Relaxed crystal structures

Ag4P2S7 (C2/c), relaxed in HSE06:
{"group": "C2/c", "cell": {"a": 10.921, "b": 6.651, "c": 16.457, "beta": 105.53}, "sites": [["Ag", "8f", 0.0454, 0.2276, 0.0572], ["Ag", "8f", 0.244, 0.2005, 0.6647], ["P", "8f", 0.1058, 0.1703, 0.8559], ["S", "4e", 0, -0.0035, 0.25], ["S", "8f", 0.0074, 0.3503, 0.5979], ["S", "8f", 0.1663, 0.0722, 0.4306], ["S", "8f", 0.2475, 0.1852, 0.1763]]}

IrPS (Pca21), relaxed in HSE06:
{"group": "Pca2_1", "cell": {"a": 5.636, "b": 5.659, "c": 5.624}, "sites": [["Ir", "4a", 0.0063, 0.2435, 0], ["P", "4a", 0.6122, 0.866, 0.6146], ["S", "4a", 0.3911, 0.6425, 0.3946]]}

Tl3PS4 (I-43m), relaxed in HSE06:
{"group": "I-43m", "cell": {"a": 7.706}, "sites": [["Tl", "6b", 0, 0.5, 0.5], ["P", "2a", 0, 0, 0], ["S", "8c", 0.1536, 0.1536, 0.1536]]}

B3PS2 (R3m), relaxed in HSE06:
{"group": "R3m", "cell": {"a": 3.103, "c": 30.506}, "sites": [["S", "3a", 0, 0, 0], ["B", "3a", 0, 0, 0.6937], ["B", "3a", 0, 0, 0.75], ["P", "3a", 0, 0, 0.4383], ["B", "3a", 0, 0, 0.5017], ["S", "3a", 0, 0, 0.1949]]}

Al3PS3 (Pmm2), relaxed in HSE06:
{"group": "Pmm2", "cell": {"a": 7.488, "b": 3.738, "c": 5.408}, "sites": [["Al", "1a", 0, 0, 0], ["P", "1b", 0, 0.5, 0.259], ["Al", "2f", 0.2615, 0.5, 0.5094], ["S", "2e", 0.2519, 0, 0.7636], ["S", "1d", 0.5, 0.5, 0.2778]]}

Al4P2S3 (Cc), relaxed in r2SCAN:
{"group": "Cc", "cell": {"a": 6.58, "b": 18.977, "c": 6.534, "beta": 108.91}, "sites": [["Al", "4a", 0.4728, 0.0496, 0.0028], ["Al", "4a", 0.0186, 0.1461, 0.0023], ["Al", "4a", 0.5, 0.1471, 0.5], ["Al", "4a", 0.0121, 0.2498, 0.4969], ["S", "4a", 0.1226, 0.0506, 0.8773], ["S", "4a", 0.6149, 0.0468, 0.3776], ["S", "4a", 0.1309, 0.1492, 0.3777], ["P", "4a", 0.6351, 0.1458, 0.8817], ["P", "4a", 0.1342, 0.2519, 0.8768]]}

Al4P2S3 (Cmc21), relaxed in HSE06:
{"group": "Cmc2_1", "cell": {"a": 18.945, "b": 6.646, "c": 6.211}, "sites": [["S", "4a", 0, 0.3081, 0.38], ["Al", "8b", 0.0949, 0.8382, 0.0036], ["S", "8b", 0.1016, 0.8382, 0.3747], ["Al", "8b", 0.2, 0.3276, -0.0072], ["P", "8b", 0.196, 0.3346, 0.3737]]}

Al4P2S3 (Cmc21), relaxed in HSE06:
{"group": "Cmc2_1", "cell": {"a": 56.862, "b": 6.653, "c": 6.223}, "sites": [["S", "4a", 0, 0.3092, 0.38], ["Al", "8b", 0.0318, 0.8354, -0.0014], ["S", "8b", 0.0351, 0.8428, 0.3691], ["Al", "8b", 0.0668, 0.335, -0.0014], ["S", "8b", 0.0635, 0.343, 0.3692], ["S", "8b", 0.0987, 0.8088, 0.3821], ["Al", "8b", 0.1301, 0.3399, 0.0083], ["S", "8b", 0.1319, 0.3368, 0.3791], ["Al", "8b", 0.1645, 0.8305, 0.9986], ["P", "8b", 0.1638, 0.8329, 0.3785], ["Al", "8b", 0.1984, 0.3311, 0.9983], ["P", "8b", 0.1988, 0.333, 0.3772], ["Al", "8b", 0.233, 0.8328, 0.9991], ["P", "8b", 0.2328, 0.8323, 0.3774]]}

RhPS (P213), relaxed in HSE06:
{"group": "P2_13", "cell": {"a": 5.628}, "sites": [["Rh", "4a", 0.9947, 0.9947, 0.9947], ["P", "4a", 0.3899, 0.3899, 0.3899], ["S", "4a", 0.61, 0.61, 0.61]]}

RhPS (Pca21), relaxed in HSE06:
{"group": "Pca2_1", "cell": {"a": 5.624, "b": 5.659, "c": 5.606}, "sites": [["Rh", "4a", 0.0073, 0.2427, 0], ["P", "4a", 0.61, 0.866, 0.6128], ["S", "4a", 0.3907, 0.6434, 0.3949]]}
